Relaxed structures from a DFT study of the Mo-terminated A15 Mo3Al(001) / 8.2 O atoms per nm² / AlMo2-terminated A15 Mo3Al(001) junction

They can include metastable forms and reference structures, such as a clean host or a free molecule. Learned potentials proposed many of the starting structures, and made any amorphous part.

The stack (Al24Mo72O6), relaxed in r2SCAN under constraints:
102
Lattice="6.9949 0 0 -3.4975 10.4924 0 0 0 33" pbc="T T F"
Al 0 0 6.5
Mo 4.372 0.874 6.5
Mo -0.874 2.623 6.5
Al 3.497 3.497 6.5
Mo 0.874 4.372 6.5
Mo 2.623 6.121 6.5
Al 0 6.995 6.5
Mo -2.623 7.869 6.5
Mo -0.874 9.618 6.5
Mo 1.749 1.749 7.737
Mo -1.749 5.246 7.737
Mo 1.749 8.744 7.737
Al 3.497 0 8.973
Mo 6.121 0.874 8.973
Mo 4.372 2.623 8.973
Al 0 3.497 8.973
Mo 2.623 4.372 8.973
Mo 0.874 6.121 8.973
Al 3.497 6.995 8.973
Mo -0.874 7.869 8.973
Mo -2.623 9.618 8.973
Mo 1.755 1.773 10.187
Mo 5.245 5.246 10.207
Mo 1.749 8.736 10.178
Al 0.011 0.005 11.366
Mo 4.383 0.887 11.394
Al 0.02 6.969 11.435
Mo 4.385 7.828 11.424
Mo -0.873 9.594 11.45
Mo -0.883 2.66 11.469
Al 3.491 3.538 11.453
Mo 0.878 4.376 11.49
Mo 2.619 6.118 11.477
Mo 1.71 1.847 12.665
Mo 1.816 8.663 12.684
Mo -1.748 5.253 12.754
Mo 6.212 1.002 13.738
Mo -2.689 9.51 13.73
Mo -0.904 7.789 13.826
Al 0.161 10.301 13.836
Mo 4.334 2.678 13.864
Al 3.508 6.906 14.013
Al -0.002 3.634 14.061
Mo 2.622 4.432 14.12
Mo 0.865 6.143 14.09
O 2.84 1.294 14.277
O 0.561 0.486 15.196
Mo 1.665 8.491 15.172
O 5.284 1.742 15.42
Mo -1.759 5.304 15.394
O -1.71 8.86 15.419
Mo 1.653 2.147 15.631
O 0.549 10.128 15.64
O 2.837 9.329 16.559
Mo 0.868 4.467 16.732
Mo 2.621 6.181 16.704
Al 3.509 3.709 16.814
Al -0.003 6.975 16.764
Al 0.169 0.317 16.999
Mo -0.912 2.822 17.005
Mo 4.329 7.934 16.972
Mo 4.293 1.104 17.103
Mo -0.781 9.593 17.104
Mo -1.753 5.358 18.083
Mo 1.827 1.944 18.155
Mo 1.699 8.771 18.173
Mo 0.866 6.237 19.344
Mo 6.123 1.016 19.395
Mo 4.376 2.786 19.42
Al 0.017 3.64 19.384
Mo 2.617 4.49 19.358
Al 3.484 7.071 19.371
Mo -0.887 7.95 19.378
Mo -2.619 9.726 19.447
Al 3.504 0.118 19.478
Mo 1.739 1.884 20.614
Mo -1.753 5.363 20.579
Mo 1.748 8.832 20.61
Al -0.005 0.119 21.896
Mo 4.376 0.998 21.892
Mo -0.87 2.747 21.88
Al 3.494 3.623 21.886
Mo 0.873 4.495 21.869
Mo 2.616 6.238 21.868
Al -0.007 7.103 21.875
Mo -2.632 7.974 21.874
Mo -0.88 9.721 21.883
Mo 1.747 1.865 23.093
Mo -1.75 5.362 23.093
Mo 1.747 8.86 23.093
Al 3.496 0.116 24.33
Mo 6.119 0.991 24.33
Mo 4.37 2.739 24.33
Al -0.002 3.614 24.33
Mo 2.622 4.488 24.33
Mo 0.873 6.237 24.33
Al 3.496 7.111 24.33
Mo -0.876 7.985 24.33
Mo -2.625 9.734 24.33
Mo 1.747 1.865 25.567
Mo -1.75 5.362 25.567
Mo 1.747 8.86 25.567

The stack (Al24Mo72O6), relaxed in r2SCAN under constraints:
102
Lattice="6.9949 0 0 -3.4975 10.4924 0 0 0 33" pbc="T T F"
Al 0 0 6.5
Mo 4.372 0.874 6.5
Mo -0.874 2.623 6.5
Al 3.497 3.497 6.5
Mo 0.874 4.372 6.5
Mo 2.623 6.121 6.5
Al 0 6.995 6.5
Mo -2.623 7.869 6.5
Mo -0.874 9.618 6.5
Mo 1.749 1.749 7.737
Mo -1.749 5.246 7.737
Mo 1.749 8.744 7.737
Al 3.497 0 8.973
Mo 6.121 0.874 8.973
Mo 4.372 2.623 8.973
Al 0 3.497 8.973
Mo 2.623 4.372 8.973
Mo 0.874 6.121 8.973
Al 3.497 6.995 8.973
Mo -0.874 7.869 8.973
Mo -2.623 9.618 8.973
Mo 1.741 1.744 10.161
Mo -1.738 5.275 10.194
Mo 1.737 8.726 10.214
Mo 4.397 0.849 11.395
Mo -0.861 2.622 11.435
Al 3.515 3.525 11.388
Mo 0.874 4.383 11.44
Mo -0.876 9.593 11.443
Al -3.477 10.444 11.402
Mo 2.628 6.132 11.484
Al 0.007 7.005 11.494
Mo 4.367 7.855 11.504
Mo 1.693 1.825 12.572
Mo -1.734 5.272 12.727
Mo 1.761 8.723 12.782
Mo 4.48 2.631 13.733
Mo 6.156 0.819 13.758
Mo 2.584 4.549 13.787
Al -0.057 10.355 13.808
Al 0.023 3.57 13.96
Mo 0.83 6.143 14.037
Al 3.453 6.965 14.109
Mo -0.981 7.788 14.05
Mo -2.757 9.498 14.066
O 2.828 1.503 14.237
O 3.719 3.737 15.247
Mo 5.182 5.194 15.313
Al 1.534 1.309 15.433
O 5.273 1.685 15.417
Mo 1.674 8.702 15.372
O 0.663 2.851 15.522
O 0.265 10.163 15.585
O 2.785 1.881 16.601
Mo -0.095 6.912 16.703
Mo 2.515 6.075 16.821
Mo 4.24 7.727 16.765
Mo 0.739 4.482 16.881
Mo -0.96 9.322 16.948
Al 3.476 10.254 16.873
Al 3.463 3.484 17.014
Mo 4.462 0.746 17.123
Mo -0.83 2.507 17.074
Mo 5.243 5.155 18.088
Mo 1.711 8.601 18.118
Mo 1.642 1.532 18.263
Al 3.463 6.86 19.346
Mo 6.09 0.74 19.423
Al -0.019 3.402 19.438
Mo 2.592 4.26 19.397
Mo 0.835 6.016 19.367
Mo -0.913 7.724 19.369
Mo -2.666 9.473 19.393
Al -0.039 10.333 19.436
Mo 4.348 2.512 19.474
Mo 5.207 5.133 20.579
Mo 1.713 8.593 20.596
Mo 1.711 1.617 20.65
Mo 4.343 0.742 21.896
Mo 6.092 2.496 21.899
Al 3.468 3.386 21.912
Mo 0.847 4.252 21.886
Mo 2.595 5.999 21.876
Al -0.038 6.866 21.885
Mo 4.327 7.739 21.875
Mo -0.916 9.485 21.88
Al 3.457 10.353 21.897
Mo 1.715 1.62 23.103
Mo 5.213 5.118 23.103
Mo 1.715 8.615 23.103
Mo 6.087 0.746 24.339
Mo 4.339 2.495 24.339
Al -0.033 3.369 24.339
Mo 2.59 4.244 24.339
Mo 0.841 5.992 24.339
Al 3.464 6.867 24.339
Mo -0.908 7.741 24.339
Mo -2.656 9.49 24.339
Al -0.033 10.364 24.339
Mo 1.715 1.62 25.576
Mo 5.213 5.118 25.576
Mo 1.715 8.615 25.576

The stack (Al24Mo72O6), relaxed in r2SCAN under constraints:
102
Lattice="6.9949 0 0 -3.4975 10.4924 0 0 0 33" pbc="T T F"
Al 0 0 6.5
Mo 4.372 0.874 6.5
Mo -0.874 2.623 6.5
Al 3.497 3.497 6.5
Mo 0.874 4.372 6.5
Mo 2.623 6.121 6.5
Al 0 6.995 6.5
Mo -2.623 7.869 6.5
Mo -0.874 9.618 6.5
Mo 1.749 1.749 7.737
Mo -1.749 5.246 7.737
Mo 1.749 8.744 7.737
Al 3.497 0 8.973
Mo 6.121 0.874 8.973
Mo 4.372 2.623 8.973
Al 0 3.497 8.973
Mo 2.623 4.372 8.973
Mo 0.874 6.121 8.973
Al 3.497 6.995 8.973
Mo -0.874 7.869 8.973
Mo -2.623 9.618 8.973
Mo 1.741 1.747 10.198
Mo -1.738 5.267 10.207
Mo 1.751 8.733 10.21
Mo 4.379 0.829 11.429
Mo 6.11 2.614 11.412
Al 3.511 3.503 11.372
Mo 0.87 4.412 11.412
Al 3.508 10.455 11.395
Mo 2.629 6.142 11.469
Al -0.007 7.033 11.453
Mo -2.619 7.868 11.5
Mo -0.875 9.608 11.477
Mo 1.729 1.754 12.652
Mo -1.743 5.3 12.727
Mo 1.757 8.724 12.778
Mo 4.338 2.527 13.698
Mo 2.675 4.44 13.747
Mo 6.178 0.849 13.772
Al 0.018 3.497 13.799
Mo 0.866 6.189 13.865
Mo -2.603 9.598 14.008
Al 0.003 10.392 13.964
Al 3.531 7.068 14.072
Mo -0.873 7.873 14.128
O 3.355 1.263 15.177
Al 1.591 1.521 15.292
O 3.974 3.78 15.259
O 1.752 5.184 15.409
Mo -1.714 5.357 15.42
Mo 1.722 8.723 15.363
O -0.382 3.749 15.56
O 5.686 1.442 15.657
O 1.899 2.891 16.432
Mo 6.823 0.01 16.643
Mo 4.34 7.901 16.719
Al -0.05 7.119 16.78
Mo -0.981 9.625 16.829
Mo 4.311 0.814 17.023
Al 3.461 3.61 17.006
Mo 2.56 6.272 16.954
Mo 0.776 4.526 17.084
Mo 5.966 2.675 17.195
Mo 5.19 5.387 18.13
Mo 1.709 8.804 18.068
Mo 1.518 1.736 18.153
Mo -0.955 7.95 19.321
Mo -2.721 9.698 19.323
Al 3.387 0.053 19.386
Mo 4.264 2.691 19.417
Mo 2.542 4.475 19.435
Mo 0.792 6.226 19.372
Al 3.427 7.098 19.374
Mo 6.033 0.923 19.457
Al -0.091 3.6 19.495
Mo 1.646 1.8 20.603
Mo 5.144 5.348 20.594
Mo 1.661 8.818 20.564
Al 6.903 0.061 21.889
Mo 4.269 0.942 21.881
Mo 6.021 2.694 21.888
Al 3.408 3.573 21.9
Mo 0.79 4.461 21.889
Mo 2.536 6.206 21.87
Al -0.089 7.079 21.865
Mo 4.284 7.944 21.864
Mo -0.971 9.687 21.857
Mo 1.654 1.827 23.089
Mo 5.151 5.325 23.089
Mo 1.654 8.822 23.089
Al 3.403 0.078 24.325
Mo 6.026 0.953 24.325
Mo 4.277 2.702 24.325
Al -0.095 3.576 24.325
Mo 2.528 4.45 24.325
Mo 0.78 6.199 24.325
Al 3.403 7.073 24.325
Mo -0.969 7.948 24.325
Mo -2.718 9.696 24.325
Mo 1.654 1.827 25.562
Mo 5.151 5.325 25.562
Mo 1.654 8.822 25.562

The stack (Al24Mo72O6), relaxed in r2SCAN under constraints:
102
Lattice="6.9949 0 0 -3.4975 10.4924 0 0 0 33" pbc="T T F"
Al 0 0 6.5
Mo 4.372 0.874 6.5
Mo -0.874 2.623 6.5
Al 3.497 3.497 6.5
Mo 0.874 4.372 6.5
Mo 2.623 6.121 6.5
Al 0 6.995 6.5
Mo -2.623 7.869 6.5
Mo -0.874 9.618 6.5
Mo 1.749 1.749 7.737
Mo -1.749 5.246 7.737
Mo 1.749 8.744 7.737
Al 3.497 0 8.973
Mo 6.121 0.874 8.973
Mo 4.372 2.623 8.973
Al 0 3.497 8.973
Mo 2.623 4.372 8.973
Mo 0.874 6.121 8.973
Al 3.497 6.995 8.973
Mo -0.874 7.869 8.973
Mo -2.623 9.618 8.973
Mo 1.731 1.713 10.175
Mo -1.737 5.271 10.18
Mo 1.755 8.75 10.206
Al 3.502 3.507 11.327
Mo -0.865 2.623 11.42
Mo 0.848 4.398 11.407
Al 0.002 7.027 11.443
Mo 4.366 0.853 11.468
Mo 2.633 6.134 11.455
Mo 4.358 7.881 11.482
Mo -0.892 9.621 11.498
Al 3.481 10.483 11.522
Mo 1.839 1.704 12.619
Mo 5.223 5.307 12.683
Mo 1.746 8.711 12.763
Mo 4.375 2.567 13.675
Mo 2.71 4.378 13.692
Al -0.106 3.585 13.89
Mo 0.884 6.151 13.876
Al 3.478 7.056 14.012
Mo -0.894 7.809 14.001
Al 0.011 10.351 13.992
Mo 6.041 0.659 14.095
Mo -2.601 9.619 14.1
O 1.457 2.846 14.282
O 5.962 2.544 15.054
Al 1.785 1.37 15.342
Mo 4.999 5.231 15.298
Mo 1.696 8.646 15.345
O 0.074 4.913 15.36
O 3.498 2.006 15.582
O 3.102 4.459 15.689
O 1.258 2.55 16.584
Mo -0.038 6.757 16.582
Mo 4.286 7.674 16.69
Mo -0.929 9.416 16.744
Al 3.415 10.205 16.742
Mo 4.327 0.562 16.895
Mo 2.574 5.976 16.946
Al 3.379 3.203 16.976
Mo 6.121 2.356 17.138
Mo 0.618 4.348 17.304
Mo 1.662 8.505 18.016
Mo 5.174 5.061 18.138
Mo 1.521 1.402 18.244
Al 3.409 6.803 19.342
Mo -0.96 7.652 19.265
Mo -2.71 9.378 19.314
Al -0.088 10.241 19.332
Mo 6.021 0.6 19.362
Mo 4.269 2.381 19.364
Mo 2.539 4.159 19.428
Mo 0.78 5.94 19.401
Al -0.114 3.255 19.571
Mo 1.652 8.514 20.542
Mo 1.682 1.488 20.639
Mo 5.141 5.06 20.586
Mo 4.283 7.653 21.848
Mo -0.967 9.39 21.849
Mo 4.276 0.636 21.857
Mo 6.022 2.38 21.904
Al 3.419 3.274 21.88
Mo 0.795 4.163 21.91
Mo 2.544 5.903 21.868
Al -0.093 6.784 21.863
Al 3.4 10.25 21.854
Mo 1.658 1.523 23.083
Mo 5.156 5.021 23.083
Mo 1.658 8.518 23.083
Mo 6.03 0.649 24.32
Mo 4.281 2.398 24.32
Al -0.091 3.272 24.32
Mo 2.532 4.146 24.32
Mo 0.784 5.895 24.32
Al 3.407 6.77 24.32
Mo -0.965 7.644 24.32
Mo -2.714 9.393 24.32
Al -0.091 10.267 24.32
Mo 1.658 1.523 25.556
Mo 5.156 5.021 25.556
Mo 1.658 8.518 25.556

One of the parted halves (Al12Mo33O), relaxed in r2SCAN with the first 21 atoms held:
46
Lattice="6.9949 0 0 -3.4975 10.4924 0 0 0 33" pbc="T T F"
Al 0 0 6.5
Mo 4.372 0.874 6.5
Mo -0.874 2.623 6.5
Al 3.497 3.497 6.5
Mo 0.874 4.372 6.5
Mo 2.623 6.121 6.5
Al 0 6.995 6.5
Mo -2.623 7.869 6.5
Mo -0.874 9.618 6.5
Mo 1.749 1.749 7.737
Mo -1.749 5.246 7.737
Mo 1.749 8.744 7.737
Al 3.497 0 8.973
Mo 6.121 0.874 8.973
Mo 4.372 2.623 8.973
Al 0 3.497 8.973
Mo 2.623 4.372 8.973
Mo 0.874 6.121 8.973
Al 3.497 6.995 8.973
Mo -0.874 7.869 8.973
Mo -2.623 9.618 8.973
Mo 1.751 1.751 10.223
Mo -1.745 5.242 10.216
Mo 1.747 8.75 10.213
Al 0.004 0.009 11.397
Mo 4.369 0.868 11.427
Mo -0.864 2.63 11.424
Al 3.503 3.488 11.39
Mo 0.88 4.367 11.437
Al -0.01 6.994 11.385
Mo 4.357 7.87 11.446
Mo -0.874 9.626 11.435
Mo 2.636 6.132 11.503
Mo 1.781 1.762 12.807
Mo 5.218 5.278 12.766
Mo 1.757 8.718 12.765
Mo 6.112 0.899 13.722
Mo 4.399 2.589 13.73
Mo -0.911 7.881 13.724
Mo -2.609 9.6 13.727
Mo 2.693 4.382 13.78
Mo 0.869 6.192 13.775
Al -0.006 3.505 13.896
Al 0.018 10.478 13.978
Al 3.516 7.043 14.148
O 2.399 5.906 15.099

One of the parted halves (Al12Mo39O5), relaxed in r2SCAN with the first 15 atoms held:
56
Lattice="6.9949 0 0 -3.4975 10.4924 0 0 0 33" pbc="T T F"
Mo 1.696 1.882 23.041
Mo 5.194 5.379 23.041
Mo 1.696 8.877 23.041
Al 3.445 0.133 24.278
Mo 6.068 1.008 24.278
Mo 4.319 2.756 24.278
Al -0.052 3.631 24.278
Mo 2.571 4.505 24.278
Mo 0.822 6.254 24.278
Al 3.445 7.128 24.278
Mo -0.927 8.002 24.278
Mo -2.676 9.751 24.278
Mo 1.696 1.882 25.514
Mo 5.194 5.379 25.514
Mo 1.696 8.877 25.514
O 0.773 0.741 14.827
O -0.915 6.456 14.786
O 0.183 3.482 15.327
O 3.299 7.308 15.312
Al 1.441 2.257 15.442
Al 4.524 5.937 15.409
O 0.421 10.129 15.359
Mo 1.765 8.764 15.68
Mo -0.182 6.983 16.434
Mo 0.112 0.18 16.484
Al 3.468 3.633 16.81
Mo 4.455 0.984 16.917
Mo 6.039 2.687 16.956
Mo 0.825 4.576 16.962
Mo 2.433 6.258 17.039
Mo -0.88 9.648 16.967
Mo -2.664 8.144 17.06
Mo 1.7 1.807 18.046
Mo -1.767 5.422 18.01
Mo 1.69 8.861 18.11
Al 3.459 0.138 19.342
Mo 6.08 0.995 19.331
Mo 4.32 2.758 19.336
Al -0.047 3.62 19.334
Mo 2.56 4.508 19.342
Mo -0.907 8.003 19.345
Mo 0.809 6.272 19.383
Al 3.455 7.113 19.378
Mo -2.688 9.754 19.375
Mo 1.698 1.873 20.521
Mo -1.792 5.376 20.514
Mo 1.704 8.871 20.572
Al 6.94 0.14 21.847
Mo 4.314 1.014 21.826
Mo 6.062 2.759 21.819
Al 3.447 3.63 21.829
Mo 0.827 4.5 21.822
Mo 2.575 6.246 21.832
Mo 4.323 8.006 21.834
Mo -0.93 9.754 21.831
Al -0.059 7.128 21.851

One of the parted halves (Al12Mo33O2), relaxed in r2SCAN with the first 21 atoms held:
47
Lattice="6.9949 0 0 -3.4975 10.4924 0 0 0 33" pbc="T T F"
Al 0 0 6.5
Mo 4.372 0.874 6.5
Mo -0.874 2.623 6.5
Al 3.497 3.497 6.5
Mo 0.874 4.372 6.5
Mo 2.623 6.121 6.5
Al 0 6.995 6.5
Mo -2.623 7.869 6.5
Mo -0.874 9.618 6.5
Mo 1.749 1.749 7.737
Mo -1.749 5.246 7.737
Mo 1.749 8.744 7.737
Al 3.497 0 8.973
Mo 6.121 0.874 8.973
Mo 4.372 2.623 8.973
Al 0 3.497 8.973
Mo 2.623 4.372 8.973
Mo 0.874 6.121 8.973
Al 3.497 6.995 8.973
Mo -0.874 7.869 8.973
Mo -2.623 9.618 8.973
Mo 1.748 1.74 10.213
Mo 5.244 5.243 10.209
Mo 1.741 8.744 10.216
Mo 4.365 0.868 11.427
Mo -0.865 2.62 11.44
Al 3.497 3.487 11.384
Al -0.001 6.995 11.382
Mo -0.882 9.624 11.434
Al 3.488 10.489 11.386
Mo 0.865 4.354 11.501
Mo 2.627 6.121 11.455
Mo 4.355 7.857 11.49
Mo 5.235 5.222 12.734
Mo 1.702 1.754 12.759
Mo 1.729 8.69 12.756
Mo 6.109 0.895 13.721
Mo 4.384 2.619 13.726
Mo 2.644 4.306 13.782
Mo 0.854 6.125 13.764
Mo -0.883 7.822 13.756
Mo -2.698 9.628 13.776
Al 3.484 0.003 13.897
Al 3.487 6.956 14.045
Al -0.039 3.474 14.128
O 1.077 4.555 15.088
O -2.448 8.065 15.072

One of the parted halves (Al12Mo39O4), relaxed in r2SCAN with the first 15 atoms held:
55
Lattice="6.9949 0 0 -3.4975 10.4924 0 0 0 33" pbc="T T F"
Mo 1.696 1.882 23.041
Mo 5.194 5.379 23.041
Mo 1.696 8.877 23.041
Al 3.445 0.133 24.278
Mo 6.068 1.008 24.278
Mo 4.319 2.756 24.278
Al -0.052 3.631 24.278
Mo 2.571 4.505 24.278
Mo 0.822 6.254 24.278
Al 3.445 7.128 24.278
Mo -0.927 8.002 24.278
Mo -2.676 9.751 24.278
Mo 1.696 1.882 25.514
Mo 5.194 5.379 25.514
Mo 1.696 8.877 25.514
O 0.764 0.737 14.82
O 0.187 3.472 15.311
O 3.327 7.287 15.325
Al 1.451 2.25 15.429
Al 4.791 6.116 15.362
O 0.418 10.143 15.36
Mo 1.731 8.731 15.666
Mo 0.114 0.198 16.492
Mo -0.08 7.082 16.729
Al 3.456 3.617 16.805
Mo 4.46 0.984 16.913
Mo 0.787 4.621 16.904
Mo 6.049 2.68 16.952
Mo 2.493 6.23 17.013
Mo -0.893 9.679 16.951
Mo -2.661 8.136 17.056
Mo 1.701 1.795 18.044
Mo 5.18 5.396 18.009
Mo 1.725 8.884 18.106
Al 3.466 0.138 19.339
Mo 6.079 1.003 19.339
Mo 4.32 2.756 19.34
Al -0.045 3.627 19.317
Mo 2.555 4.504 19.327
Mo 0.822 6.267 19.397
Al 3.449 7.115 19.38
Mo -0.914 8.017 19.368
Mo -2.685 9.754 19.375
Mo 1.697 1.875 20.52
Mo 5.202 5.373 20.505
Mo 1.698 8.871 20.575
Al 6.939 0.142 21.847
Mo 4.314 1.014 21.829
Mo 6.062 2.759 21.816
Al 3.447 3.631 21.825
Mo 0.824 4.498 21.821
Mo 2.577 6.244 21.834
Mo 4.32 8.007 21.839
Mo -0.931 9.758 21.833
Al -0.058 7.125 21.857

One of the parted halves (Al12Mo33O3), relaxed in r2SCAN with the first 21 atoms held:
48
Lattice="6.9949 0 0 -3.4975 10.4924 0 0 0 33" pbc="T T F"
Al 0 0 6.5
Mo 4.372 0.874 6.5
Mo -0.874 2.623 6.5
Al 3.497 3.497 6.5
Mo 0.874 4.372 6.5
Mo 2.623 6.121 6.5
Al 0 6.995 6.5
Mo -2.623 7.869 6.5
Mo -0.874 9.618 6.5
Mo 1.749 1.749 7.737
Mo -1.749 5.246 7.737
Mo 1.749 8.744 7.737
Al 3.497 0 8.973
Mo 6.121 0.874 8.973
Mo 4.372 2.623 8.973
Al 0 3.497 8.973
Mo 2.623 4.372 8.973
Mo 0.874 6.121 8.973
Al 3.497 6.995 8.973
Mo -0.874 7.869 8.973
Mo -2.623 9.618 8.973
Mo 1.74 1.74 10.209
Mo 5.238 5.237 10.21
Mo 1.739 8.734 10.209
Mo 6.118 2.621 11.446
Al 3.485 3.484 11.38
Mo 2.621 6.118 11.446
Al -0.012 6.982 11.38
Mo -0.877 9.615 11.446
Al 3.485 10.48 11.379
Mo 4.355 0.858 11.488
Mo 0.859 4.355 11.488
Mo 4.356 7.852 11.489
Mo 1.701 1.697 12.725
Mo 5.198 5.199 12.724
Mo 1.704 8.697 12.724
Mo 6.125 0.825 13.761
Mo 4.324 2.626 13.761
Mo 2.63 4.324 13.761
Mo 0.829 6.126 13.762
Mo -0.869 7.821 13.762
Mo -2.671 9.621 13.761
Al -0.034 3.463 14.033
Al 3.464 6.96 14.037
Al -0.034 10.456 14.035
O 4.526 1.026 15.061
O 1.029 4.525 15.061
O -2.469 8.022 15.063

One of the parted halves (Al12Mo39O3), relaxed in r2SCAN with the first 15 atoms held:
54
Lattice="6.9949 0 0 -3.4975 10.4924 0 0 0 33" pbc="T T F"
Mo 1.696 1.882 23.041
Mo 5.194 5.379 23.041
Mo 1.696 8.877 23.041
Al 3.445 0.133 24.278
Mo 6.068 1.008 24.278
Mo 4.319 2.756 24.278
Al -0.052 3.631 24.278
Mo 2.571 4.505 24.278
Mo 0.822 6.254 24.278
Al 3.445 7.128 24.278
Mo -0.927 8.002 24.278
Mo -2.676 9.751 24.278
Mo 1.696 1.882 25.514
Mo 5.194 5.379 25.514
Mo 1.696 8.877 25.514
O 1.485 6.999 15.217
O 5.525 0.314 15.281
O -1.214 8.333 15.513
Al 1.772 1.82 15.619
Al -1.5 5.023 15.558
Mo 1.748 8.877 15.663
Mo -0.089 7.071 16.645
Mo -0.008 0.163 16.718
Al 3.484 3.612 16.791
Mo 4.327 0.95 16.88
Mo 2.548 6.307 16.858
Mo 4.314 8.004 16.95
Mo -0.937 9.776 16.94
Mo -0.853 2.75 16.955
Mo 0.832 4.437 16.963
Mo 5.177 5.387 18.108
Mo 1.706 8.848 18.075
Mo 1.744 1.876 18.163
Mo 6.068 0.987 19.319
Mo 4.327 2.753 19.321
Mo 2.575 4.5 19.312
Mo 0.826 6.257 19.302
Mo -0.917 8.001 19.315
Mo -2.682 9.738 19.337
Al 3.463 0.131 19.367
Al -0.053 3.629 19.378
Al 3.429 7.115 19.363
Mo 5.198 5.385 20.525
Mo 1.699 1.872 20.552
Mo 1.695 8.878 20.559
Al 6.934 0.133 21.83
Mo 4.306 1.017 21.834
Mo 6.059 2.76 21.828
Al 3.446 3.635 21.811
Mo 0.829 4.505 21.826
Mo 2.579 6.248 21.834
Al -0.048 7.127 21.816
Mo 4.325 7.999 21.831
Mo -0.933 9.751 21.833

One of the parted halves (Al12Mo34O3), relaxed in r2SCAN with the first 21 atoms held:
49
Lattice="6.9949 0 0 -3.4975 10.4924 0 0 0 33" pbc="T T F"
Al 0 0 6.5
Mo 4.372 0.874 6.5
Mo -0.874 2.623 6.5
Al 3.497 3.497 6.5
Mo 0.874 4.372 6.5
Mo 2.623 6.121 6.5
Al 0 6.995 6.5
Mo -2.623 7.869 6.5
Mo -0.874 9.618 6.5
Mo 1.749 1.749 7.737
Mo -1.749 5.246 7.737
Mo 1.749 8.744 7.737
Al 3.497 0 8.973
Mo 6.121 0.874 8.973
Mo 4.372 2.623 8.973
Al 0 3.497 8.973
Mo 2.623 4.372 8.973
Mo 0.874 6.121 8.973
Al 3.497 6.995 8.973
Mo -0.874 7.869 8.973
Mo -2.623 9.618 8.973
Mo 1.749 8.744 10.15
Mo 1.763 1.754 10.242
Mo 5.232 5.24 10.242
Al 0.015 0.005 11.444
Mo 4.393 0.87 11.415
Mo -0.875 2.627 11.417
Mo 0.875 4.368 11.415
Mo 2.602 6.124 11.417
Al -0.014 6.991 11.443
Mo 4.358 7.881 11.411
Mo -0.86 9.606 11.411
Al 3.498 3.497 11.472
Mo 1.749 8.744 12.662
Mo 1.695 1.743 12.758
Mo -1.693 5.254 12.756
Al 3.46 0.032 13.879
Mo 6.073 0.878 13.851
Mo 4.424 2.592 13.853
Al 0.001 3.498 13.927
Mo 2.571 4.403 13.851
Mo 0.924 6.117 13.851
Al 3.536 6.965 13.88
Mo -0.883 7.949 13.853
Mo -2.613 9.538 13.853
Mo 1.75 8.743 15.023
O 3.516 3.516 15.279
O 0.379 7.389 15.421
O 3.118 10.1 15.422

One of the parted halves (Al12Mo38O3), relaxed in r2SCAN with the first 15 atoms held:
53
Lattice="6.9949 0 0 -3.4975 10.4924 0 0 0 33" pbc="T T F"
Mo 1.696 1.882 23.041
Mo 5.194 5.379 23.041
Mo 1.696 8.877 23.041
Al 3.445 0.133 24.278
Mo 6.068 1.008 24.278
Mo 4.319 2.756 24.278
Al -0.052 3.631 24.278
Mo 2.571 4.505 24.278
Mo 0.822 6.254 24.278
Al 3.445 7.128 24.278
Mo -0.927 8.002 24.278
Mo -2.676 9.751 24.278
Mo 1.696 1.882 25.514
Mo 5.194 5.379 25.514
Mo 1.696 8.877 25.514
O -0.964 8.38 15.532
O 5.735 1.203 15.571
Al 1.856 1.755 15.636
Al -1.501 5.172 15.643
O 2.154 7.947 16.169
Mo 6.908 0.136 16.707
Mo 0.091 7.142 16.671
Al 3.491 3.607 16.837
Mo -0.881 2.761 16.938
Mo -2.55 7.887 16.891
Mo -0.999 9.851 16.909
Mo 4.263 1.033 17.005
Mo 0.852 4.488 16.964
Mo 2.635 6.152 16.989
Mo 1.786 8.889 17.958
Mo 1.68 1.893 18.179
Mo -1.784 5.385 18.158
Mo 6.061 0.994 19.323
Mo 4.313 2.761 19.346
Mo 0.832 6.255 19.321
Mo -0.908 7.997 19.284
Mo -2.681 9.75 19.31
Al 3.448 0.116 19.368
Al -0.058 3.637 19.385
Mo 2.579 4.501 19.353
Al 3.444 7.143 19.363
Mo 1.698 8.88 20.524
Mo 1.687 1.874 20.567
Mo -1.794 5.394 20.553
Al 6.928 0.129 21.817
Mo 4.311 1.008 21.827
Mo 6.063 2.76 21.837
Al 3.446 3.632 21.828
Mo 0.827 4.509 21.843
Mo 2.577 6.253 21.834
Al -0.046 7.138 21.809
Mo 4.321 8.005 21.821
Mo -0.937 9.753 21.82

One of the parted halves (Al12Mo33O2), relaxed in r2SCAN with the first 21 atoms held:
47
Lattice="6.9949 0 0 -3.4975 10.4924 0 0 0 33" pbc="T T F"
Al 0 0 6.5
Mo 4.372 0.874 6.5
Mo -0.874 2.623 6.5
Al 3.497 3.497 6.5
Mo 0.874 4.372 6.5
Mo 2.623 6.121 6.5
Al 0 6.995 6.5
Mo -2.623 7.869 6.5
Mo -0.874 9.618 6.5
Mo 1.749 1.749 7.737
Mo -1.749 5.246 7.737
Mo 1.749 8.744 7.737
Al 3.497 0 8.973
Mo 6.121 0.874 8.973
Mo 4.372 2.623 8.973
Al 0 3.497 8.973
Mo 2.623 4.372 8.973
Mo 0.874 6.121 8.973
Al 3.497 6.995 8.973
Mo -0.874 7.869 8.973
Mo -2.623 9.618 8.973
Mo 1.749 1.749 10.204
Mo -1.745 5.254 10.218
Mo 1.744 8.735 10.217
Mo 4.362 0.87 11.449
Mo -0.865 2.626 11.449
Al 3.509 3.506 11.38
Mo 2.622 6.128 11.432
Al 0 6.994 11.395
Mo 4.373 7.862 11.432
Al 3.485 10.483 11.379
Mo 0.865 4.361 11.492
Mo -0.865 9.628 11.493
Mo 1.748 1.745 12.723
Mo -1.716 5.212 12.756
Mo 1.716 8.777 12.756
Mo 6.092 0.872 13.72
Mo 4.398 2.625 13.721
Mo 2.64 4.286 13.766
Mo 0.84 6.116 13.775
Al 3.497 6.995 13.838
Mo -0.839 7.872 13.775
Mo -2.638 9.703 13.767
Al 3.514 0.054 14.147
Al -0.016 3.441 14.145
O 1.094 4.565 15.089
O -1.093 9.423 15.09
